Relaxed crystal structures

Li4Cr3Nb2V3O16 (Cm), relaxed in r2SCAN+U:
{"group": "Cm", "cell": {"a": 10.21, "b": 5.887, "c": 9.554, "beta": 90.84}, "sites": [["Li", "2a", 0, 0, 0], ["Li", "2a", 0.0051, 0, 0.4996], ["Li", "2a", 0.3347, 0, 0.4073], ["Li", "2a", 0.6668, 0, 0.9105], ["Cr", "2a", 0.1745, 0, 0.7239], ["Cr", "4b", 0.0877, 0.2551, 0.2229], ["Nb", "2a", 0.3318, 0, 0.0031], ["Nb", "2a", 0.6672, 0, 0.5013], ["V", "2a", 0.8295, 0, 0.2269], ["V", "4b", 0.4166, 0.2429, 0.7243], ["O", "2a", 0.1672, 0, 0.1042], ["O", "2a", 0.3358, 0, 0.6141], ["O", "2a", 0.4817, 0, 0.8515], ["O", "2a", 0.5219, 0, 0.3465], ["O", "2a", 0.6682, 0, 0.1151], ["O", "2a", 0.8363, 0, 0.5987], ["O", "2a", 1.002, 0, 0.3133], ["O", "2a", 1.0041, 0, 0.813], ["O", "4b", 0.0885, 0.2497, 0.602], ["O", "4b", 0.2409, 0.2771, 0.352], ["O", "4b", 0.2595, 0.22, 0.8525], ["O", "4b", 0.4197, 0.2473, 0.1012]]}

CrNbO4 (I41md), relaxed in r2SCAN+U:
{"group": "I4_1md", "cell": {"a": 6.589, "c": 6.025}, "sites": [["Cr", "4a", 0, 0, 0], ["Nb", "4a", 0, 0, 0.5109], ["O", "8b", 0, 0.3013, -0.0073], ["O", "8b", 0, 0.3048, 0.497]]}

Li2CrO3 (Fddd), relaxed in r2SCAN+U:
{"group": "Fddd", "origin": 2, "cell": {"a": 5.71, "b": 8.278, "c": 16.933}, "sites": [["Cr", "16g", 0.125, 0.125, 0.7114], ["Li", "16g", 0.125, 0.125, 0.0468], ["Li", "16g", 0.125, 0.125, 0.8793], ["O", "16e", 0.848, 0.125, 0.125], ["O", "32h", 0.1148, 0.3625, 0.7157]]}

Li2CrNbV2O8 (C2/c), relaxed in r2SCAN+U:
{"group": "C2/c", "cell": {"a": 10.24, "b": 5.928, "c": 10.371, "beta": 108.67}, "sites": [["V", "4a", 0, 0, 0], ["Cr", "4b", 0, 0.5, 0], ["V", "4c", 0.25, 0.25, 0], ["Nb", "4e", 0, 0.7551, 0.25], ["Li", "8f", 0.1856, 0.2532, 0.3073], ["O", "8f", 0.1172, 0.2477, 0.103], ["O", "8f", 0.8819, 0.5242, 0.1209], ["O", "8f", 0.8831, 0.9815, 0.1251], ["O", "8f", 0.1095, 0.7418, 0.1226]]}

Li2CrNbV2O8 (C2/c), relaxed in r2SCAN:
{"group": "C2/c", "cell": {"a": 10.171, "b": 5.907, "c": 10.353, "beta": 108.79}, "sites": [["V", "4a", 0, 0, 0], ["Cr", "4b", 0, 0.5, 0], ["V", "4c", 0.25, 0.25, 0], ["Nb", "4e", 0, 0.7565, 0.25], ["Li", "8f", 0.1857, 0.2543, 0.3082], ["O", "8f", 0.1178, 0.2476, 0.1038], ["O", "8f", 0.8821, 0.5232, 0.1208], ["O", "8f", 0.8809, 0.9827, 0.1237], ["O", "8f", 0.1099, 0.7432, 0.1217]]}

LiCrO2 (C2/c), relaxed in r2SCAN+U:
{"group": "C2/c", "cell": {"a": 10.046, "b": 5.776, "c": 5.043, "beta": 110.99}, "sites": [["Cr", "8f", 0.1277, 0.8666, 0.0063], ["Li", "8f", 0.1173, 0.3847, 0.999], ["O", "4e", 0, 0.8908, 0.25], ["O", "4e", 0, 0.3558, 0.25], ["O", "8f", 0.2441, 0.12, 0.2672]]}

LiCr2NbVO8 (Cc), relaxed in r2SCAN+U:
{"group": "Cc", "cell": {"a": 10.198, "b": 5.869, "c": 10.432, "beta": 109.28}, "sites": [["Cr", "4a", 0, 0.006, 0], ["V", "4a", 0.9888, 0.5022, 0.9918], ["Cr", "4a", 0.2472, 0.2523, 0.0024], ["Nb", "4a", 0.0041, 0.7552, 0.2419], ["Li", "4a", 0.1852, 0.2534, 0.3105], ["O", "4a", 0.1107, 0.2676, 0.0998], ["O", "4a", 0.8877, 0.741, 0.905], ["O", "4a", 0.88, 0.5282, 0.1174], ["O", "4a", 0.1141, 0.4778, 0.8786], ["O", "4a", 0.8819, 0.9735, 0.1177], ["O", "4a", 0.1177, 0.0246, 0.8802], ["O", "4a", 0.1059, 0.7515, 0.1173], ["O", "4a", 0.8909, 0.2517, 0.8788]]}

LiCr2O4 (Fd-3m), relaxed in r2SCAN+U:
{"group": "Fd-3m", "origin": 2, "cell": {"a": 8.205}, "sites": [["Li", "8a", 0.125, 0.125, 0.125], ["Cr", "16d", 0.5, 0.5, 0.5], ["O", "32e", 0.2628, 0.2628, 0.2628]]}

Li3Cr4O8 (P1), relaxed in r2SCAN+U:
{"group": "P1", "cell": {"a": 5.786, "b": 5.84, "c": 8.214, "alpha": 90.03, "beta": 90.65, "gamma": 90.45}, "sites": [["Li", "1a", 0, 0, 0], ["Li", "1a", 0.0007, 0.4797, 0.9985], ["Li", "1a", 0.2529, 0.7421, 0.7378], ["Li", "1a", 0.2814, 0.2313, 0.2583], ["Li", "1a", 0.4975, 0.4949, 0.4923], ["Li", "1a", 0.7451, 0.7421, 0.7346], ["Cr", "1a", 0.2494, 0.2362, 0.7386], ["Cr", "1a", 0.2566, 0.7415, 0.2447], ["Cr", "1a", 0.5049, 0.4876, 0.9941], ["Cr", "1a", 0.5052, 0.9901, 0.9947], ["Cr", "1a", 0.7428, 0.234, 0.7394], ["Cr", "1a", 0.7501, 0.7413, 0.2437], ["Cr", "1a", 0.996, 0.4876, 0.4855], ["Cr", "1a", 0.9994, 0.9874, 0.4892], ["O", "1a", 0.009, 0.5158, 0.2498], ["O", "1a", 0.0136, 0.9636, 0.2509], ["O", "1a", 0.2268, 0.7314, 0.4854], ["O", "1a", 0.2285, 0.2446, 0.4973], ["O", "1a", 0.2699, 0.7371, 0.0024], ["O", "1a", 0.2706, 0.237, 0.9843], ["O", "1a", 0.4903, 0.5122, 0.2352], ["O", "1a", 0.4911, 0.9649, 0.2285], ["O", "1a", 0.4992, 0.0026, 0.7567], ["O", "1a", 0.5017, 0.4722, 0.7493], ["O", "1a", 0.7352, 0.7411, 0.0001], ["O", "1a", 0.7385, 0.2407, 0.9763], ["O", "1a", 0.7707, 0.7311, 0.4835], ["O", "1a", 0.7886, 0.2404, 0.5102], ["O", "1a", 0.9967, 0.0016, 0.732], ["O", "1a", 0.9986, 0.4706, 0.7306]]}

Li5Cr6O12 (C2/c), relaxed in r2SCAN+U:
{"group": "C2/c", "cell": {"a": 8.224, "b": 8.225, "c": 12.958, "beta": 108.15}, "sites": [["Cr", "4d", 0.25, 0.75, 0], ["Cr", "4b", 0, 0.5, 0], ["Cr", "8f", 0.8362, 0.0016, 0.1646], ["Cr", "8f", 0.5845, 0.2538, 0.1661], ["Li", "4c", 0.25, 0.25, 0], ["Li", "8f", 0.5846, 0.7439, 0.1632], ["Li", "8f", 0.3272, 0.0025, 0.165], ["O", "8f", 0.4907, 0.7679, 0.9947], ["O", "8f", 0.2665, 0.9934, 0.9963], ["O", "8f", 0.5899, 0.01, 0.1604], ["O", "8f", 0.8238, 0.2431, 0.1614], ["O", "8f", 0.3447, 0.2595, 0.1711], ["O", "8f", 0.5819, 0.4938, 0.1761]]}
